Relaxed structures: amorphous SiO2/HfO2 with an oxide layer of 75% Gd and 25% Nb

Each slab has the added oxide between SiO2 below and HfO2 above. Learned potentials melted, quenched and relaxed it. DFT then relaxed only its middle, for up to 12 steps.

A slab (Gd6Hf24Nb2O110Si24), relaxed in r2SCAN:
166
Lattice="10.5 0 0 0 10.5 0 0 0 29" pbc="T T F"
O 0.84 8.941 5.011
O 9.098 7.178 5.253
O 5.346 7.885 5.33
O 3.725 9.862 5.274
O 8.989 4.465 5.516
O 6.382 10.398 5.465
O 1.665 0.791 5.578
O 8.192 1.866 5.67
O 2.261 3.598 5.742
O 4.191 5.452 5.706
O 6.791 5.821 5.731
Si 2.143 9.735 5.715
Si 9.937 8.491 5.79
Si 5.168 9.394 5.898
O 8.937 9.77 5.88
Si 8.383 5.905 6
Si 5.375 6.476 6.128
Si 7.77 0.373 6.179
Si 1.586 2.216 6.34
Si 9.028 3.075 6.367
O 0.037 2.566 6.546
Si 2.922 4.879 6.534
O 1.899 6.135 6.773
O 2.336 8.826 7.076
O 10.449 7.977 7.244
O 5.347 9.317 7.526
O 8.534 5.994 7.625
Si 1.474 7.513 7.553
O 2.355 1.893 7.726
O 5.153 6.781 7.726
O 7.542 0.557 7.774
O 8.458 3.424 7.865
O 3.437 4.273 7.965
Si 5.214 8.133 8.641
Si 8.52 4.809 8.736
Si 2.932 2.97 8.78
O 1.513 7.251 9.16
O 6.716 8.049 9.32
Si 7.426 0.676 9.357
O 6.952 4.667 9.353
O 4.588 2.821 9.461
O 8.794 -0.001 9.841
O 7.284 2.216 9.947
O 9.653 4.833 9.851
O 4.178 8.155 9.861
O 1.958 3.105 10.032
Si 6.066 3.401 9.99
O 6.115 0.049 10.087
O 0.728 0.777 10.338
Si 1.199 7.649 10.703
O 0.135 8.845 10.825
O 8.346 6.821 10.895
Si 6.984 7.647 10.855
Si 10 10.334 10.906
Si 1.279 2.087 11.101
Si 9.441 5.703 11.214
O 5.65 6.882 11.444
O 0.406 6.401 11.5
O 6.067 3.728 11.582
O 2.511 7.821 11.604
Si 4.194 7.917 11.624
Si 6.064 10.171 11.683
O 7.167 8.961 11.826
O 0.031 2.745 11.908
O 4.613 9.503 12.004
O 9.4 0.299 12.325
O 2.258 1.703 12.348
Gd 8.13 2.619 12.355
O 9.052 4.864 12.502
O 6.271 0.936 12.661
Gd 5.506 5.036 13.276
O 4.196 7.253 13.25
Gd 4.159 1.454 13.715
Hf 0.641 2.009 13.781
O 3.961 3.676 13.754
Gd 0.224 5.886 13.915
O 9.223 7.682 14.143
O 0.712 0.003 14.22
O 7.167 3.626 14.161
O 9.134 1.949 14.272
O 0.732 3.857 14.507
Gd 9.143 10.051 14.62
O 2.224 6.109 14.79
O 3.487 9.89 14.786
Hf 3.241 7.856 14.913
O 2.322 1.829 15.086
O 7.084 6.876 15.447
Gd 2.634 4.037 15.516
Si 8.703 7.207 15.602
Nb 7.703 2.529 15.696
O 7.525 0.705 15.809
O 5.478 2.563 15.785
O 5.049 5.189 15.907
O 1.447 8.442 15.892
Hf 1.859 10.443 15.879
O 9.577 5.86 15.971
O 4.65 7.691 16.275
Si 5.797 6.595 16.424
O 0.014 0.564 16.612
O 9.109 8.42 16.594
O 9.281 3.206 16.663
Nb 5.134 3.695 17.305
O 3.635 2.606 17.479
O 6.913 3.13 17.711
O 1.27 3.47 17.669
Hf 10.289 4.949 17.728
O 6.386 6.238 17.861
O 1.333 6.424 17.884
Hf 0.393 8.331 17.916
O 1.904 9.826 17.918
Hf 10.399 1.895 18.028
O 3.913 4.771 18.699
O 9.316 6.462 18.659
O 8.72 1.219 18.789
O 9.469 3.718 19.109
O 9.567 9.234 19.098
Hf 2.635 2.89 19.337
Hf 2.706 6.378 19.432
Hf 7.547 6.447 19.448
O 3.936 8.003 19.353
Hf 7.739 2.863 19.546
O 3.652 1.114 19.603
Hf 3.008 9.733 19.556
Hf 7.894 10.013 19.564
O 1.075 1.593 19.684
O 1.419 8.157 19.892
O 6.865 8.276 19.888
O 6.652 1.159 20.035
O 1.606 4.69 20.025
O 6.783 4.66 19.995
O 2.604 2.944 21.595
O 7.853 2.955 21.586
O 2.606 6.449 21.593
O 7.856 6.441 21.586
O 2.602 9.946 21.594
O 7.85 9.943 21.585
O 0.079 2.948 21.78
O 5.326 2.948 21.781
O 0.081 6.449 21.785
O 5.329 6.446 21.779
O 0.076 9.948 21.78
O 5.325 9.948 21.781
Hf 1.196 1.197 22.076
Hf 6.442 1.198 22.069
Hf 1.198 4.697 22.077
Hf 6.449 4.697 22.072
Hf 1.197 8.198 22.078
Hf 6.445 8.197 22.068
Hf 3.864 2.946 23.176
Hf 9.111 2.947 23.17
Hf 3.866 6.446 23.174
Hf 9.11 6.445 23.172
Hf 3.86 9.945 23.177
Hf 9.109 9.945 23.169
O 2.57 1.196 23.548
O 7.819 1.198 23.534
O 2.575 4.699 23.546
O 7.822 4.699 23.547
O 2.572 8.199 23.55
O 7.82 8.194 23.538
O 5.012 1.197 23.601
O 10.259 1.197 23.598
O 5.016 4.696 23.599
O 10.263 4.695 23.6
O 5.015 8.196 23.598
O 10.261 8.198 23.602

A slab (Gd6Hf24Nb2O110Si24), relaxed in r2SCAN:
166
Lattice="10.5 0 0 0 10.5 0 0 0 30" pbc="T T F"
O 9.739 0.756 5.458
O 1.187 9.284 5.588
O 9.006 8.667 5.786
O 8.738 3.546 5.885
O 8.251 6.157 5.87
Si 10.173 9.781 6.044
O 2.245 6.961 6.245
O 3.973 8.956 6.187
O 6.047 0.08 6.303
Si 9.345 2.083 6.369
O 5.645 2.652 6.394
O 3.972 4.904 6.394
O 6.487 8.022 6.456
Si 2.411 8.58 6.46
Si 8.047 7.609 6.583
Si 8.325 4.835 6.806
O 3.032 2.526 6.912
Si 5.438 9.182 6.862
O 0.265 2.458 7.035
Si 4.377 3.445 7.026
Si 6.451 1.424 7.107
O 8.058 1.578 7.229
Si 2.793 5.747 7.173
O 1.712 4.614 7.645
Si 1.647 2.975 7.667
O 6.914 4.845 7.653
O 10.213 9.863 7.665
O 9.506 5.06 7.919
O 2.159 9.079 7.995
O 8.411 7.379 8.192
O 3.34 6.514 8.486
O 5.422 9.258 8.505
O 5.941 1.275 8.639
O 4.755 3.789 8.586
O 0.404 7.352 8.589
Si 0.667 8.96 8.609
Si 9.608 6.411 8.817
Si 6.05 4.673 9.034
O 1.731 2.239 9.096
Si 5.244 0.085 9.478
O 5.526 6.033 9.69
O 3.843 0.738 9.969
Si 3.993 6.456 9.968
O 6.896 3.808 10.066
O 0.452 9.407 10.118
O 9.615 1.225 10.349
O 9.326 5.949 10.335
Si 2.58 1.716 10.381
O 6.268 10.432 10.733
O 2.993 5.51 10.795
Gd 7.813 2.095 10.965
O 4.276 7.677 11.047
Si 0.141 0.206 11.073
O 1.624 0.841 11.288
O 2.899 3.027 11.299
Si 2.257 4.446 11.745
O 0.637 4.639 11.656
Si 9.597 5.132 11.706
O 7.93 8.736 12.037
O 8.643 3.925 12.211
Si 6.787 9.918 12.212
O 6.463 6.627 12.463
Si 5.055 7.563 12.483
O 10.172 10.302 12.525
O 7.432 0.746 12.82
O 9.205 6.37 12.826
Si 7.856 7.391 12.915
O 5.535 9.075 12.873
O 2.565 4.785 13.295
O 4.15 6.854 13.628
O 5.093 4.34 14.043
Si 3.82 5.335 14.149
Gd 7.331 4.369 14.169
Gd 9.676 0.319 14.477
O 7.811 7.552 14.513
O 10.268 8.78 14.977
Hf 9.891 6.802 15.141
O 6.571 2.535 15.196
O 0.284 2.151 15.315
O 9.027 4.987 15.407
O 7.77 0.095 15.693
O 3.541 5.145 15.746
O 5.144 9.597 15.944
O 3.948 1.978 15.98
Hf 4.94 3.637 16.173
O 1.099 6.659 16.153
Si 7.262 1.517 16.277
O 6.523 4.973 16.294
O 2.391 10.241 16.412
Gd 7.03 8.565 16.544
Gd 0.894 8.843 16.844
Nb 4.065 0.285 16.883
O 8.469 2.423 16.882
O 9.008 7.166 16.853
Nb 10.472 2.338 17.115
O 10.131 0.32 17.176
O 6.128 1.261 17.418
Hf 8.256 5.297 17.358
Gd 2.225 5.389 17.65
O 1.546 3.258 17.877
O 9.846 4.216 18.024
O 4.338 4.022 18.194
O 6.899 6.858 18.244
O 4.597 9.381 18.505
O 7.584 9.448 18.602
O 3.952 1.258 18.818
O 7.151 4.29 18.759
O 3.761 6.659 18.787
O 0.143 8.854 18.843
Hf 5.529 5.581 19.047
Hf 9.422 0.038 19.126
Hf 5.944 0.335 19.295
O 10.456 1.785 19.304
O 0.995 5.854 19.517
O 7.851 1.279 19.557
Hf 0.382 3.733 19.819
Hf 3.986 2.837 20.036
Hf 4.059 8.204 20.091
O 8.988 6.768 20.175
Hf 7.474 7.953 20.153
Hf 7.356 3.035 20.289
Hf 0.321 7.555 20.31
O 5.704 6.912 20.508
O 5.658 1.798 20.576
O 2.263 3.73 20.611
O 5.497 4.218 20.645
O 2.198 8.688 20.605
O 9.119 3.931 20.741
O 5.758 9.405 20.725
O 9.1 9.345 20.755
O 0.391 2.812 22.339
O 3.916 2.813 22.341
O 7.404 2.81 22.345
O 0.406 8.063 22.337
O 3.926 8.065 22.334
O 7.416 8.062 22.34
O 0.407 0.09 22.53
O 3.912 0.092 22.528
O 7.41 0.092 22.537
O 0.408 5.338 22.537
O 3.914 5.339 22.538
O 7.41 5.341 22.543
Hf 2.159 4.232 22.822
Hf 5.662 4.226 22.831
Hf 9.156 4.226 22.828
Hf 2.16 9.481 22.814
Hf 5.662 9.477 22.818
Hf 9.158 9.476 22.821
Hf 0.403 1.564 23.922
Hf 3.908 1.562 23.923
Hf 7.406 1.563 23.93
Hf 0.412 6.815 23.923
Hf 3.917 6.817 23.922
Hf 7.415 6.817 23.929
O 2.157 0.422 24.34
O 5.654 0.417 24.346
O 9.159 0.417 24.348
O 2.151 2.862 24.289
O 5.656 2.86 24.307
O 9.15 2.86 24.305
O 2.163 5.676 24.346
O 2.167 8.115 24.286
O 5.667 8.114 24.298
O 9.163 8.113 24.3
O 5.661 5.672 24.354
O 9.165 5.67 24.352

A slab (Gd6Hf24Nb2O110Si24), relaxed in r2SCAN:
166
Lattice="10.5 0 0 0 10.5 0 0 0 29" pbc="T T F"
O 8.508 2.124 5.122
O 8 7.351 5.133
O 0.157 7.94 5.09
O 2.84 7.321 5.172
O 0.565 1.267 5.277
O 5.411 6.386 5.337
O 2.162 9.77 5.287
O 5.884 2.443 5.362
O 3.276 1.653 5.493
O 7.429 4.682 5.49
O 9.048 9.944 5.488
Si 1.643 8.293 5.67
Si 9.2 8.319 5.739
Si 9.534 1 5.755
Si 7.337 3.072 5.796
Si 6.974 6.236 5.809
Si 1.981 0.748 5.902
Si 3.934 6.487 6.032
Si 4.66 1.943 6.312
O 3.195 5.057 6.257
O 4.979 0.571 7.127
O 9.196 7.953 7.342
O 1.437 8.235 7.266
O 9.583 1.3 7.359
O 7.467 2.858 7.404
O 4.41 3.12 7.401
O 7.012 6.582 7.41
O 1.915 0.639 7.547
Si 3.121 4.091 7.545
O 4.149 7.168 7.473
O 1.792 3.168 7.677
O 7.395 0.229 7.974
Si 8.22 1.629 8.162
Si 5.835 0.018 8.38
Si 8.152 7.243 8.37
Si 1.863 1.843 8.639
O 5.408 9.028 8.672
Si 4.426 7.771 8.928
Si 1.436 8.326 8.859
O 3.147 4.873 9.006
O 8.875 5.912 9.004
O 2.957 8.342 9.415
O 3.212 1.808 9.487
O 0.597 7.116 9.545
O 0.593 9.559 9.537
O 0.657 1.883 9.649
O 7.72 8.198 9.585
O 5.59 0.914 9.705
O 8.606 1.859 9.742
O 0.721 4.647 9.819
O 5.087 6.759 9.939
Si 10.171 5.859 9.957
Si 4.59 2.016 10.312
O 5.265 3.461 10.315
Si 2.238 4.846 10.365
Si 9.954 1.805 10.661
Si 7.741 8.682 11.139
Si 0.202 9.378 11.107
O 2.545 6.196 11.268
O 2.456 3.618 11.392
Gd 5.549 5.265 11.372
O 9.641 5.697 11.472
O 9.351 8.569 11.495
O 7.238 10.174 11.485
O 10.36 0.434 11.583
O 1.507 8.74 11.846
O 4.181 1.691 11.899
O 9.903 2.86 11.869
O 6.768 7.677 12.018
Si 2.533 7.514 12.253
O 4.077 8.003 12.471
Si 3.323 2.931 12.612
O 7.3 4.474 12.707
Nb 9.14 4.482 12.925
O 4.362 4.106 13.033
Si 5.571 7.869 13.191
Hf 6.799 0.412 13.314
O 1.908 7.058 13.677
O 2.327 2.391 13.786
Gd 0.132 1.29 13.88
O 8.555 0.131 14.023
O 5.626 6.479 13.969
O 5.925 9.267 13.979
O 9.626 5.797 14.149
O 9.295 3.039 14.312
O 6.158 1.911 14.442
Gd 5.917 4.34 14.638
Nb 0.874 6.413 15.134
O 1.319 4.628 15.194
O 0.363 10.088 15.414
Hf 2.481 3.128 15.969
O 4.429 3.469 15.97
Gd 8.731 9.559 16.034
O 0.453 2.107 16.122
O 7.768 4.562 16.129
O 9.802 7.357 16.258
O 3.022 1.182 16.435
Hf 8.931 2.796 16.355
O 7.878 1.166 16.561
Gd 5.393 1.513 16.623
O 1.9 6.891 16.579
Hf 1.283 0.378 17.036
Hf 8.301 6.21 17.227
O 7.229 7.903 17.39
O 2.347 3.619 17.861
O 2.288 9.362 17.943
O 9.918 9.775 17.933
O 9.43 3.309 18.127
Gd 0.7 7.757 18.168
O 5.753 10.319 18.415
O 5.828 2.699 18.524
O 9.88 6.071 18.612
O 7.559 5.413 18.832
O 1.368 1.102 19.025
Hf 5.989 8.316 19.093
O 5.297 6.482 19.201
Hf 2.38 2.834 19.598
Hf 9.311 4.433 19.679
Hf 5.86 4.638 19.702
Hf 5.928 1.223 19.837
Hf 2.613 10.056 19.799
Hf 9.192 10.056 19.816
O 7.91 0.955 19.887
O 3.798 1.188 19.916
O 7.707 8.719 20.14
O 4.226 8.88 20.19
O 0.666 9.042 20.218
O 0.64 3.612 20.283
O 4.123 3.736 20.286
O 7.547 3.602 20.375
O 2.397 4.92 21.886
O 5.894 4.927 21.884
O 9.396 4.921 21.881
O 2.398 10.169 21.885
O 5.895 10.176 21.882
O 9.392 10.172 21.882
O 2.395 2.391 22.078
O 5.894 2.399 22.076
O 9.396 2.394 22.078
O 2.395 7.641 22.079
O 5.895 7.649 22.082
O 9.395 7.644 22.073
Hf 0.646 3.508 22.367
Hf 4.144 3.512 22.367
Hf 7.645 3.512 22.365
Hf 0.645 8.758 22.364
Hf 4.143 8.761 22.369
Hf 7.646 8.763 22.365
Hf 2.394 0.922 23.469
Hf 5.894 0.926 23.466
Hf 9.393 0.923 23.467
Hf 2.394 6.172 23.471
Hf 5.894 6.175 23.47
Hf 9.394 6.174 23.465
O 0.645 4.878 23.839
O 4.146 4.88 23.842
O 7.645 4.88 23.839
O 0.643 10.128 23.836
O 4.146 10.13 23.843
O 7.645 10.13 23.84
O 0.644 2.07 23.897
O 4.144 2.071 23.893
O 7.643 2.073 23.891
O 0.642 7.32 23.894
O 4.143 7.321 23.897
O 7.648 7.323 23.892

A slab (Gd6Hf24Nb2O110Si24), relaxed in r2SCAN:
166
Lattice="10.5 0 0 0 10.5 0 0 0 30" pbc="T T F"
O 2.934 7.616 5.377
O 2.021 5.082 5.53
O 2.283 10.496 5.745
O 10.009 3.853 5.896
O 4.697 5.555 5.935
Si 3.159 6.142 6.061
O 1.854 2.555 6.15
O 7.084 4.106 6.151
Si 1.091 3.98 6.329
Si 2.674 8.983 6.259
O 6.705 0.15 6.509
Si 2.622 1.268 6.729
O 4.266 1.364 6.717
Si 8.585 3.684 6.742
O 9.384 10.019 6.706
Si 6.032 5.204 6.825
O 4.204 9.258 6.836
Si 5.177 0.056 7.116
O 8.49 2.088 7.086
O 6.965 6.523 7.079
O 1.292 8.655 7.09
Si 8.154 0.487 7.237
O 9.471 7.399 7.309
Si 10.236 8.835 7.502
O 2.877 6.383 7.648
O 1.141 4.42 7.895
O 8.774 4.814 7.923
Si 8.352 6.4 7.941
O 2.164 1.002 8.289
O 5.543 4.683 8.299
Si 2.068 5.465 8.711
O 5.476 10.496 8.679
O 8.065 0.122 8.815
O 10.206 9.215 9.082
O 8.239 6.874 9.484
O 3.245 4.792 9.598
O 0.986 6.19 9.619
Si 4.855 4.802 9.793
Si 2.339 1.208 9.87
Si 9.133 10.146 9.899
Si 5.057 0.242 10.234
O 3.906 1.411 10.209
O 9.618 1.057 10.47
O 1.375 2.344 10.517
O 5.439 6.137 10.53
O 1.882 10.291 10.517
O 4.31 9.41 10.821
O 5.11 3.653 10.938
Si 8.635 7.488 10.926
O 8.507 9.106 10.977
O 2.286 7.744 11.071
Si 1.145 6.619 11.167
O 6.236 0.595 11.287
Si 2.789 9.215 11.316
Si 0.039 1.991 11.399
O 10.09 7.058 11.519
Si 6.056 6.391 12.019
O 7.627 6.783 11.967
O 9.844 3.19 12.197
O 1.484 5.543 12.268
O 0.437 0.927 12.588
Si 5.178 3.675 12.579
O 5.251 7.574 12.733
Si 6.519 0.868 12.905
O 6.031 5.027 12.915
O 2.482 9.537 12.894
O 5.935 2.386 13.171
Si 1.714 0.36 13.415
O 8.041 0.867 13.38
O 2.838 1.515 13.371
Gd 10.185 5.091 13.36
O 3.822 3.843 13.469
O 5.672 10.307 13.833
Si 2.761 2.885 14.245
O 1.257 3.559 14.336
O 9.46 7.299 14.33
Hf 5.21 8.486 14.409
Gd 9.608 1.854 14.468
O 0.98 0.25 14.83
O 9.036 3.944 14.932
O 3.409 7.669 14.892
O 6.642 7.529 15.272
O 2.982 2.506 15.826
O 0.753 6.168 15.975
Nb 9.75 7.466 16.072
Gd 7.414 3.99 16.316
Nb 2.392 7.406 16.413
O 8.079 1.665 16.497
O 0.767 8.659 16.486
Gd 1.464 4.028 16.617
O 3.097 5.641 16.73
Gd 1.713 0.357 16.849
O 0.206 2.119 16.804
O 3.253 9.231 16.887
O 8.622 6.075 16.989
O 5.791 9.182 17.134
O 6.003 5.501 17.163
Hf 6.8 7.315 17.229
O 8.56 8.864 17.188
Hf 6.946 0.314 17.444
O 5.437 1.498 17.795
Hf 9.468 2.096 18.335
O 8.287 3.73 18.312
O 2.702 7.459 18.529
O 0.184 0.214 18.629
O 2.782 3.554 18.594
O 0.226 4.122 18.623
Gd 4.257 5.476 18.59
Hf 4.134 9.105 18.7
O 10.438 7.197 18.839
O 8.19 0.585 18.931
O 5.367 7.389 18.863
O 2.959 0.366 19
Hf 4.189 2.17 19.139
Hf 9.186 5.468 19.098
O 7.941 7.265 19.144
Hf 9.413 9.03 19.147
O 5.362 3.854 19.668
O 5.873 9.754 19.778
Hf 1.466 3.909 20.241
Hf 1.555 7.246 20.242
Hf 1.218 0.475 20.423
O 0.661 9.029 20.373
O 10.385 2.106 20.499
O 2.816 5.493 20.477
Hf 6.55 7.825 20.471
O 2.518 2.16 20.678
O 8.128 4.924 20.748
O 3.476 8.594 20.657
O 5.029 1.643 20.833
O 0.162 5.538 20.763
O 8.261 9.31 20.797
Hf 6.368 4.098 21.389
Hf 6.412 0.327 21.508
O 5.526 6.119 21.472
O 7.393 2.327 21.716
O 7.907 7.225 21.984
O 2.366 0.074 22.157
O 5.893 8.766 22.158
O 10.377 0.049 22.28
O 2.001 3.93 22.282
O 2.22 7.19 22.297
Hf 3.577 1.938 22.419
Hf 9.216 5.618 22.536
O 10.262 7.408 22.534
Hf 9.183 1.795 22.571
O 4.625 3.756 22.571
Hf 3.52 5.551 22.596
Hf 3.808 8.975 22.605
O 4.804 0.399 22.843
O 9.871 3.714 22.776
O 7.876 0.211 22.939
Hf 8.879 8.918 22.942
O 7.307 5.13 23.316
Hf 6.434 6.995 23.395
O 4.438 7.141 23.657
Hf 1.184 0.148 23.869
Hf 1.008 3.763 23.976
Hf 1.123 7.301 23.995
O 2.396 1.979 24.082
O 2.477 9.026 24.235
O 10.392 1.798 24.263
O 2.389 5.405 24.305
O 10.413 5.588 24.316
O 7.709 8.121 24.347
O 10.45 9.058 24.42

A slab (Gd6Hf24Nb2O110Si24), relaxed in r2SCAN:
166
Lattice="10.5 0 0 0 10.5 0 0 0 30" pbc="T T F"
O 0.076 7.246 5.447
O 2.615 6.814 5.623
O 3.907 4.44 6.028
O 7.717 6.801 5.976
O 5.443 2.107 6.114
O 1.752 9.341 6.089
O 6.523 4.466 6.165
Si 1.427 7.761 6.199
O 3.986 0.092 6.273
O 5.176 6.732 6.265
Si 9.23 7.217 6.376
Si 3.738 6.014 6.456
O 6.92 10.473 6.459
Si 5.208 3.607 6.591
O 9.103 8.836 6.562
Si 6.545 5.991 6.732
Si 5.449 0.635 6.793
Si 2.524 10.424 7.021
O 1.488 1.186 7.247
Si 8.323 10.082 7.23
O 9.348 0.839 7.432
O 9.539 5.99 7.42
O 10.342 3.313 7.461
O 1.266 7.563 7.815
Si 0.108 1.765 7.941
O 3.376 6.123 8.041
O 5.057 3.62 8.207
Si 10.142 4.735 8.241
O 5.37 0.556 8.412
O 6.45 5.825 8.383
O 2.964 9.984 8.539
O 7.96 9.428 8.656
Si 2.001 6.512 8.812
O 1.083 5.178 8.852
Si 5.653 4.68 9.27
Si 4.172 0.146 9.418
O 0.705 2.013 9.455
O 9.175 4.392 9.5
O 3.422 1.502 9.89
O 4.262 5.094 10.105
Si 8.403 9.529 10.199
O 1.852 6.975 10.374
Si 1.994 1.973 10.482
O 6.585 4.3 10.496
O 9.993 9.831 10.477
O 4.57 9.736 10.705
O 7.949 8.105 10.828
O 7.611 0.293 10.886
Si 9.437 4.241 11.093
O 2.526 3.338 11.197
O 0.41 4.839 11.35
Si 3.645 4.467 11.444
O 1.396 1.002 11.612
O 9.461 2.686 11.605
Si 1.335 6.095 11.658
Si 0.353 10.289 11.825
O 8.398 5.055 12.015
Si 6.735 4.669 12.165
O 6.238 6.402 12.157
Si 7.151 7.736 12.186
Nb 8.159 1.438 12.315
O 2.774 5.609 12.306
O 6.954 2.895 12.381
O 1.225 9.128 12.423
Si 4.775 9.676 12.367
O 4.865 4.223 12.492
O 6.27 9.008 12.63
O 0.473 6.813 12.828
O 9.707 0.222 12.934
O 4.712 0.65 12.968
O 3.845 8.549 13.149
O 8.349 7.757 13.349
Si 9.735 7.069 13.849
O 6.735 4.799 13.922
O 7.535 0.983 14.057
Gd 5.53 2.365 14.103
Hf 2.062 8.508 14.104
Gd 4.467 5.92 14.209
O 9.404 5.829 14.819
O 10.415 8.18 14.853
O 3.949 3.88 15.037
O 2.505 6.778 15.036
Gd 8.651 9.824 15.069
O 2.231 9.863 15.415
Hf 7.63 4.981 15.681
O 5.168 1.018 15.864
O 6.938 3.216 15.979
O 6.029 6.234 16.022
O 2.54 1.933 16.413
Si 3.135 3.479 16.39
Gd 0.707 6.229 16.421
O 1.728 4.283 16.53
Hf 3.647 0.103 16.581
O 9.498 0.497 16.63
O 7.425 8.655 16.673
O 9.355 4.374 16.848
O 4.589 8.731 16.827
Gd 0.311 2.385 16.995
Nb 5.999 7.68 17.402
Gd 6.108 2.08 17.594
O 4.202 3.632 17.624
O 0.138 8.562 18.094
O 4.255 0.649 18.386
O 7.688 6.212 18.374
O 4.343 6.23 18.523
Hf 9.515 10.155 18.543
O 7.623 0.599 18.599
O 0.677 0.816 18.59
O 0.395 5.987 18.565
Hf 9.211 4.721 18.843
O 0.128 3.297 19.083
O 7.89 3.278 19.174
O 5.928 8.141 19.388
Hf 4.207 4.43 19.541
O 5.491 2.831 19.808
Hf 0.368 7.506 19.791
O 2.794 2.906 19.96
O 2.252 8.141 19.974
O 8.987 8.514 19.988
Hf 4.132 1.314 20.225
Hf 0.962 1.896 20.232
Hf 7.52 7.088 20.189
Hf 3.979 7.286 20.184
Hf 7.554 1.67 20.258
O 9.452 0.844 20.565
O 2.911 5.598 20.628
O 9.256 5.864 20.61
O 5.803 5.776 20.696
O 2.37 0.488 20.758
O 5.93 0.491 20.774
O 0.666 1.76 22.329
O 4.156 1.76 22.329
O 7.662 1.756 22.327
O 0.669 7.008 22.31
O 4.152 7.008 22.311
O 7.662 7.002 22.308
O 0.664 4.478 22.522
O 4.164 4.479 22.522
O 7.664 4.473 22.513
O 0.667 9.732 22.512
O 4.162 9.732 22.512
O 7.664 9.728 22.506
Hf 5.914 0.346 22.804
Hf 9.415 0.345 22.805
Hf 2.414 0.351 22.809
Hf 2.414 5.595 22.801
Hf 5.915 5.59 22.796
Hf 9.414 5.589 22.796
Hf 0.664 3.008 23.916
Hf 4.164 3.009 23.916
Hf 7.664 3.006 23.912
Hf 0.666 8.255 23.897
Hf 4.162 8.257 23.897
Hf 7.664 8.254 23.892
O 2.413 1.713 24.292
O 5.914 1.71 24.282
O 9.414 1.708 24.284
O 2.414 4.158 24.335
O 5.917 4.155 24.334
O 9.41 4.154 24.334
O 2.413 6.963 24.275
O 5.912 6.961 24.262
O 9.415 6.958 24.264
O 2.414 9.405 24.328
O 5.916 9.401 24.324
O 9.413 9.399 24.322
